Relaxed crystal structures

YIn2N3 (P63/mcm), relaxed in r2SCAN:
{"group": "P6_3/mcm", "cell": {"a": 5.92, "c": 6.626}, "sites": [["Y", "2b", 0, 0, 0], ["In", "4c", "1/3", "2/3", 0.25], ["N", "6g", 0.297, 0, 0.25]]}

YIn2N3 (Pnnm), relaxed in r2SCAN:
{"group": "Pnnm", "cell": {"a": 6.133, "b": 17.257, "c": 3.456}, "sites": [["Y", "2a", 0, 0, 0], ["Y", "2c", 0, 0.5, 0], ["In", "4g", 0.6891, 0.1375, 0], ["In", "4g", 0.2231, 0.1952, 0], ["N", "4g", 0.3496, 0.0785, 0], ["N", "4g", 0.328, 0.4257, 0], ["N", "4g", 0.568, 0.2516, 0]]}

YIn2N3 (P-3m1), relaxed in r2SCAN:
{"group": "P-3m1", "cell": {"a": 3.377, "c": 8.061}, "sites": [["Y", "1a", 0, 0, 0], ["In", "2d", "2/3", "1/3", 0.3351], ["N", "2d", "1/3", "2/3", 0.17], ["N", "1b", 0, 0, 0.5]]}

YIn2N3 (P3m1), relaxed in r2SCAN:
{"group": "P3m1", "cell": {"a": 3.514, "c": 111.685}, "sites": [["Y", "1c", "2/3", "1/3", 0.0126], ["Y", "1a", 0, 0, 0.0382], ["Y", "1b", "1/3", "2/3", 0.0634], ["Y", "1c", "2/3", "1/3", 0.0885], ["Y", "1a", 0, 0, 0.1137], ["Y", "1b", "1/3", "2/3", 0.1388], ["Y", "1c", "2/3", "1/3", 0.164], ["Y", "1a", 0, 0, 0.1891], ["Y", "1b", "1/3", "2/3", 0.2142], ["Y", "1c", "2/3", "1/3", 0.2393], ["Y", "1a", 0, 0, 0.2644], ["Y", "1b", "1/3", "2/3", 0.2895], ["Y", "1c", "2/3", "1/3", 0.3145], ["In", "1a", 0, 0, 0.338], ["In", "1b", "1/3", "2/3", 0.3639], ["In", "1a", 0, 0, 0.3898], ["In", "1b", "1/3", "2/3", 0.4157], ["In", "1a", 0, 0, 0.4416], ["In", "1b", "1/3", "2/3", 0.4674], ["In", "1a", 0, 0, 0.4933], ["In", "1b", "1/3", "2/3", 0.5191], ["In", "1a", 0, 0, 0.545], ["In", "1b", "1/3", "2/3", 0.5708], ["In", "1a", 0, 0, 0.5966], ["In", "1b", "1/3", "2/3", 0.6225], ["In", "1a", 0, 0, 0.6483], ["In", "1b", "1/3", "2/3", 0.6741], ["In", "1a", 0, 0, 0.7], ["In", "1b", "1/3", "2/3", 0.7258], ["In", "1a", 0, 0, 0.7516], ["In", "1b", "1/3", "2/3", 0.7774], ["In", "1a", 0, 0, 0.8033], ["In", "1b", "1/3", "2/3", 0.8291], ["In", "1a", 0, 0, 0.8549], ["In", "1b", "1/3", "2/3", 0.8808], ["In", "1a", 0, 0, 0.9066], ["In", "1b", "1/3", "2/3", 0.9325], ["In", "1c", "2/3", "1/3", 0.9585], ["In", "1a", 0, 0, 0.9847], ["N", "1a", 0, 0, 0.0036], ["N", "1b", "1/3", "2/3", 0.0272], ["N", "1c", "2/3", "1/3", 0.052], ["N", "1a", 0, 0, 0.077], ["N", "1b", "1/3", "2/3", 0.1021], ["N", "1c", "2/3", "1/3", 0.1273], ["N", "1a", 0, 0, 0.1524], ["N", "1b", "1/3", "2/3", 0.1775], ["N", "1c", "2/3", "1/3", 0.2027], ["N", "1a", 0, 0, 0.2278], ["N", "1b", "1/3", "2/3", 0.253], ["N", "1c", "2/3", "1/3", 0.2782], ["N", "1a", 0, 0, 0.3036], ["N", "1b", "1/3", "2/3", 0.3286], ["N", "1a", 0, 0, 0.3569], ["N", "1b", "1/3", "2/3", 0.3831], ["N", "1a", 0, 0, 0.4091], ["N", "1b", "1/3", "2/3", 0.435], ["N", "1a", 0, 0, 0.4609], ["N", "1b", "1/3", "2/3", 0.4867], ["N", "1a", 0, 0, 0.5126], ["N", "1b", "1/3", "2/3", 0.5384], ["N", "1a", 0, 0, 0.5643], ["N", "1b", "1/3", "2/3", 0.5901], ["N", "1a", 0, 0, 0.616], ["N", "1b", "1/3", "2/3", 0.6418], ["N", "1a", 0, 0, 0.6676], ["N", "1b", "1/3", "2/3", 0.6935], ["N", "1a", 0, 0, 0.7193], ["N", "1b", "1/3", "2/3", 0.7451], ["N", "1a", 0, 0, 0.771], ["N", "1b", "1/3", "2/3", 0.7968], ["N", "1a", 0, 0, 0.8226], ["N", "1b", "1/3", "2/3", 0.8484], ["N", "1a", 0, 0, 0.8743], ["N", "1b", "1/3", "2/3", 0.9001], ["N", "1a", 0, 0, 0.9259], ["N", "1b", "1/3", "2/3", 0.9518], ["N", "1c", "2/3", "1/3", 0.9778]]}

YIn2N3 (Pnma), relaxed in r2SCAN:
{"group": "Pnma", "cell": {"a": 9.476, "b": 3.538, "c": 11.527}, "sites": [["Y", "4c", 0.1003, 0.25, 0.1135], ["In", "4c", 0.752, 0.25, 0.0909], ["In", "4c", 0.9378, 0.75, 0.3146], ["N", "4c", 0.9014, 0.75, 0.1129], ["N", "4c", 0.2474, 0.75, 0.0958], ["N", "4c", 0.0661, 0.25, 0.3121]]}

YIn2N3 (Pmn21), relaxed in r2SCAN:
{"group": "Pmn2_1", "cell": {"a": 3.501, "b": 63.41, "c": 4.977}, "sites": [["Y", "2a", 0.5, 0.0137, 0], ["Y", "2a", 0, 0.0406, 0.5003], ["Y", "2a", 0.5, 0.068, 0.0009], ["Y", "2a", 0, 0.0947, 0.5027], ["Y", "2a", 0.5, 0.1226, 0.0053], ["Y", "2a", 0, 0.1485, 0.5165], ["In", "2a", 0, 0.1789, 0.0803], ["In", "2a", 0.5, 0.2052, 0.5843], ["In", "2a", 0, 0.2341, 0.0915], ["In", "2a", 0.5, 0.2618, 0.5905], ["In", "2a", 0, 0.29, 0.0905], ["In", "2a", 0.5, 0.3179, 0.5901], ["In", "2a", 0, 0.3459, 0.09], ["In", "2a", 0.5, 0.3739, 0.5898], ["In", "2a", 0, 0.402, 0.0897], ["In", "2a", 0.5, 0.43, 0.5896], ["In", "2a", 0, 0.458, 0.0896], ["In", "2a", 0.5, 0.486, 0.5895], ["N", "2a", 0.5, 0.0138, 0.4991], ["N", "2a", 0, 0.0404, -0.0011], ["N", "2a", 0.5, 0.0681, 0.4983], ["N", "2a", 0, 0.0945, -0.0034], ["N", "2a", 0.5, 0.1226, 0.495], ["N", "2a", 0, 0.1464, -0.0312], ["N", "2a", 0.5, 0.1759, 0.3672], ["N", "2a", 0, 0.2063, 0.8404], ["N", "2a", 0.5, 0.2337, 0.3441], ["N", "2a", 0, 0.2619, 0.8432], ["N", "2a", 0.5, 0.2898, 0.3434], ["N", "2a", 0, 0.3179, 0.843], ["N", "2a", 0.5, 0.3459, 0.3429], ["N", "2a", 0, 0.3739, 0.8427], ["N", "2a", 0.5, 0.4019, 0.3426], ["N", "2a", 0, 0.43, 0.8425], ["N", "2a", 0.5, 0.458, 0.3425], ["N", "2a", 0, 0.486, 0.8424]]}

YIn2N3 (R3m), relaxed in r2SCAN:
{"group": "R3m", "cell": {"a": 3.534, "c": 25.802}, "sites": [["Y", "3a", 0, 0, 0.3755], ["In", "3a", 0, 0, 0.1469], ["In", "3a", 0, 0, 0.9256], ["N", "3a", 0, 0, 0.007], ["N", "3a", 0, 0, 0.7772], ["N", "3a", 0, 0, 0.2289]]}

YIn2N3 (R3m), relaxed in r2SCAN:
{"group": "R3m", "cell": {"a": 3.529, "c": 51.684}, "sites": [["Y", "3a", 0, 0, 0.6847], ["Y", "3a", 0, 0, 0.0734], ["In", "3a", 0, 0, 0.4587], ["In", "3a", 0, 0, 0.8479], ["In", "3a", 0, 0, 0.5706], ["In", "3a", 0, 0, 0.96], ["N", "3a", 0, 0, 0.0007], ["N", "3a", 0, 0, 0.3867], ["N", "3a", 0, 0, 0.7739], ["N", "3a", 0, 0, 0.4996], ["N", "3a", 0, 0, 0.889], ["N", "3a", 0, 0, 0.6116]]}

YIn2N3 (Pmn21), relaxed in r2SCAN:
{"group": "Pmn2_1", "cell": {"a": 3.491, "b": 31.678, "c": 5.016}, "sites": [["Y", "2a", 0, 0.0263, 0.5027], ["Y", "2a", 0.5, 0.0825, 0.0047], ["Y", "2a", 0, 0.134, 0.5156], ["In", "2a", 0, 0.1947, 0.079], ["In", "2a", 0.5, 0.2472, 0.5825], ["In", "2a", 0, 0.3049, 0.0894], ["In", "2a", 0.5, 0.3601, 0.5887], ["In", "2a", 0, 0.4163, 0.0888], ["In", "2a", 0.5, 0.472, 0.5886], ["N", "2a", 0, 0.0258, 0.9924], ["N", "2a", 0.5, 0.0827, 0.4913], ["N", "2a", 0, 0.13, 0.9643], ["N", "2a", 0.5, 0.1888, 0.3639], ["N", "2a", 0, 0.2495, 0.8382], ["N", "2a", 0.5, 0.3041, 0.3419], ["N", "2a", 0, 0.3605, 0.8412], ["N", "2a", 0.5, 0.416, 0.3416], ["N", "2a", 0, 0.4721, 0.8414]]}

YIn2N3 (Cmc21), relaxed in r2SCAN:
{"group": "Cmc2_1", "cell": {"a": 3.651, "b": 19.027, "c": 5.656}, "sites": [["Y", "4a", 0, 0.0594, 0.98], ["In", "4a", 0, 0.6142, 0.4858], ["In", "4a", 0, 0.7255, -0.0184], ["N", "4a", 0, 0.0573, 0.385], ["N", "4a", 0, 0.6176, 0.8692], ["N", "4a", 0, 0.7223, 0.3668]]}

YIn2N3 (P-3m1), relaxed in r2SCAN+rVV10:
{"group": "P-3m1", "cell": {"a": 3.369, "c": 8.037}, "sites": [["Y", "1a", 0, 0, 0], ["In", "2d", "2/3", "1/3", 0.3351], ["N", "2d", "1/3", "2/3", 0.1701], ["N", "1b", 0, 0, 0.5]]}

YIn2N3 (Cmc21), relaxed in r2SCAN+rVV10:
{"group": "Cmc2_1", "cell": {"a": 10.936, "b": 6.31, "c": 5.641}, "sites": [["Y", "4a", 0, 0.3238, 0], ["In", "8b", 0.169, 0.8318, 0.0042], ["N", "8b", 0.1726, 0.8428, 0.3888], ["N", "4a", 0, 0.328, 0.4055]]}

YIn2N3 (P63mc), relaxed in r2SCAN:
{"group": "P6_3mc", "cell": {"a": 3.523, "c": 68.913}, "sites": [["Y", "2a", 0, 0, 0], ["Y", "2b", "1/3", "2/3", 0.041], ["Y", "2b", "1/3", "2/3", 0.4589], ["Y", "2b", "1/3", "2/3", 0.5823], ["In", "2b", "1/3", "2/3", 0.1263], ["In", "2b", "1/3", "2/3", 0.2104], ["In", "2b", "1/3", "2/3", 0.2943], ["In", "2b", "1/3", "2/3", 0.3783], ["In", "2b", "1/3", "2/3", 0.6685], ["In", "2b", "1/3", "2/3", 0.7524], ["In", "2b", "1/3", "2/3", 0.8363], ["In", "2b", "1/3", "2/3", 0.9202], ["N", "2a", 0, 0, 0.0566], ["N", "2a", 0, 0, 0.4344], ["N", "2b", "1/3", "2/3", 0.0957], ["N", "2b", "1/3", "2/3", 0.1794], ["N", "2b", "1/3", "2/3", 0.2633], ["N", "2b", "1/3", "2/3", 0.3474], ["N", "2b", "1/3", "2/3", 0.5158], ["N", "2b", "1/3", "2/3", 0.6375], ["N", "2b", "1/3", "2/3", 0.7214], ["N", "2b", "1/3", "2/3", 0.8053], ["N", "2b", "1/3", "2/3", 0.8895], ["N", "2b", "1/3", "2/3", 0.9747]]}
